Relaxed structures: Fm-3m HgF2(111) on P63/mmc MoTe2(0001)

3 cells of HgF2(111) on 4 of MoTe2(0001), with [11-2] along [11-20]; the film is strained by +4.5% and +4.5% in the plane and −6.4% along its normal. The learned potential PET-MAD placed the film on the substrate, for up to three pairs of terminations. DFT then relaxed up to 6 Å on each side of the interface, with the rest of the substrate held and the rest of the film rigid, and the same atoms of each slab alone.

The interface (42 F, 21 Hg, 16 Mo and 32 Te atoms), relaxed in r2SCAN+rVV10:
111
Lattice="7.0916 0 0 -3.5458 6.1415 0 0 0 60.48" pbc="T T F"
Te 1.768 1.024 6.849
Te 5.314 1.024 6.849
Te -0.005 4.094 6.849
Te 3.541 4.094 6.849
Mo -0.007 2.048 8.639
Mo 3.539 2.048 8.639
Mo -1.78 5.119 8.639
Mo 1.766 5.119 8.639
Te 1.767 1.024 10.433
Te 5.313 1.024 10.433
Te -0.006 4.094 10.433
Te 3.54 4.094 10.433
Te 0 2.047 13.911
Te 3.546 2.047 13.911
Te -1.773 5.118 13.911
Te 1.773 5.118 13.911
Mo 1.773 1.024 15.706
Mo 5.319 1.024 15.706
Mo 0 4.094 15.706
Mo 3.546 4.094 15.706
Te 0 2.047 17.501
Te 3.546 2.047 17.501
Te -1.773 5.118 17.501
Te 1.773 5.118 17.501
Te 1.773 1.024 21.03
Te 5.319 1.024 21.03
Te 0 4.094 21.03
Te 3.546 4.094 21.03
Mo 0 2.047 22.826
Mo 3.546 2.047 22.826
Mo -1.773 5.118 22.826
Mo 1.773 5.118 22.826
Te 1.773 1.024 24.621
Te 5.319 1.024 24.621
Te 0 4.094 24.621
Te 3.546 4.094 24.621
Te 3.515 2.088 28.137
Te 0 2.094 28.152
Te -1.807 5.133 28.159
Te 1.732 5.171 28.15
Mo 1.767 1.041 29.944
Mo 5.298 1.091 29.93
Mo 3.486 4.124 29.947
Mo -0.022 4.135 29.961
Te 0.019 2.075 31.721
Te 3.523 2.077 31.726
Te -1.834 5.118 31.727
Te 1.726 5.217 31.734
F 2.305 3.774 33.975
F 5.525 2.396 34.181
F 2.263 0.325 34.29
Hg 0.883 2.228 34.799
Hg 4.491 4.322 34.811
Hg 4.442 0.319 34.875
F 6.715 0.121 35.194
F -0.092 4.34 35.56
F 3.369 2.273 35.814
F 0.817 2.127 37.059
F -2.546 4.494 37.077
F 4.639 0.175 37.181
Hg 6.876 0.201 37.84
Hg -0.205 4.311 37.845
Hg 3.336 2.252 37.935
F 2.163 0.217 38.619
F 5.695 2.321 38.611
F 2.151 4.261 38.601
F 6.881 0.222 40.108
F 3.335 2.269 40.108
F -0.21 4.316 40.108
Hg 2.153 0.222 40.856
Hg 5.699 2.269 40.856
Hg 2.154 4.316 40.856
F 4.517 0.222 41.605
F 0.971 2.269 41.605
F 4.517 4.316 41.605
F 2.153 0.222 43.102
F 5.699 2.269 43.102
F 2.154 4.316 43.102
Hg 4.517 0.222 43.851
Hg 0.971 2.269 43.851
Hg 4.517 4.316 43.851
F 6.881 0.222 44.6
F 3.335 2.269 44.6
F -0.21 4.316 44.6
F 4.517 0.222 46.097
F 0.971 2.269 46.097
F 4.517 4.316 46.097
Hg 6.881 0.222 46.845
Hg 3.335 2.269 46.845
Hg -0.21 4.316 46.845
F 2.153 0.222 47.594
F 5.699 2.269 47.594
F 2.154 4.316 47.594
F 6.881 0.222 49.091
F 3.335 2.269 49.091
F -0.21 4.316 49.091
Hg 2.151 0.221 49.85
Hg 5.697 2.268 49.85
Hg 2.151 4.315 49.85
F 4.518 0.223 50.541
F 0.972 2.27 50.541
F 4.518 4.317 50.541
F 2.145 0.222 52.134
F 5.69 2.269 52.134
F 2.145 4.316 52.134
Hg 4.508 0.223 52.868
Hg 0.962 2.27 52.868
Hg 4.508 4.317 52.868
F 6.879 0.223 53.511
F 3.333 2.271 53.511
F -0.213 4.318 53.511

The strained slab of Fm-3m HgF2(111) alone (42 F and 21 Hg atoms), relaxed in r2SCAN+rVV10:
63
Lattice="7.0916 0 0 -3.5458 6.1415 0 0 0 33.6" pbc="T T F"
F 2.385 0.257 7.141
F 5.586 2.481 7.145
F 2.03 4.132 7.146
Hg 4.512 0.238 7.806
Hg 0.974 2.287 7.798
Hg 4.516 4.321 7.812
F 6.883 0.226 8.112
F 3.331 2.285 8.694
F -0.216 4.332 8.689
F 4.682 0.235 10.094
F 0.87 2.135 10.091
F 4.431 4.473 10.095
Hg 6.876 0.237 10.822
Hg 3.325 2.282 10.877
Hg -0.212 4.332 10.869
F 2.191 0.241 11.595
F 5.669 2.327 11.606
F 2.132 4.292 11.596
F 6.876 0.236 13.097
F 3.33 2.284 13.097
F -0.216 4.331 13.097
Hg 2.148 0.236 13.845
Hg 5.694 2.284 13.845
Hg 2.148 4.331 13.845
F 4.512 0.236 14.594
F 0.966 2.284 14.594
F 4.512 4.331 14.594
F 2.148 0.236 16.091
F 5.694 2.284 16.091
F 2.148 4.331 16.091
Hg 4.512 0.236 16.84
Hg 0.966 2.284 16.84
Hg 4.512 4.331 16.84
F 6.876 0.236 17.589
F 3.33 2.284 17.589
F -0.216 4.331 17.589
F 4.512 0.236 19.086
F 0.966 2.284 19.086
F 4.512 4.331 19.086
Hg 6.876 0.236 19.835
Hg 3.33 2.284 19.835
Hg -0.216 4.331 19.835
F 2.148 0.236 20.583
F 5.694 2.284 20.583
F 2.148 4.331 20.583
F 6.876 0.236 22.08
F 3.33 2.284 22.08
F -0.216 4.331 22.08
Hg 2.146 0.236 22.839
Hg 5.692 2.283 22.839
Hg 2.146 4.33 22.839
F 4.513 0.237 23.53
F 0.967 2.284 23.53
F 4.513 4.332 23.53
F 2.139 0.237 25.123
F 5.685 2.284 25.123
F 2.139 4.331 25.123
Hg 4.503 0.237 25.857
Hg 0.957 2.285 25.857
Hg 4.503 4.332 25.857
F 6.873 0.238 26.5
F 3.327 2.285 26.5
F -0.219 4.332 26.5
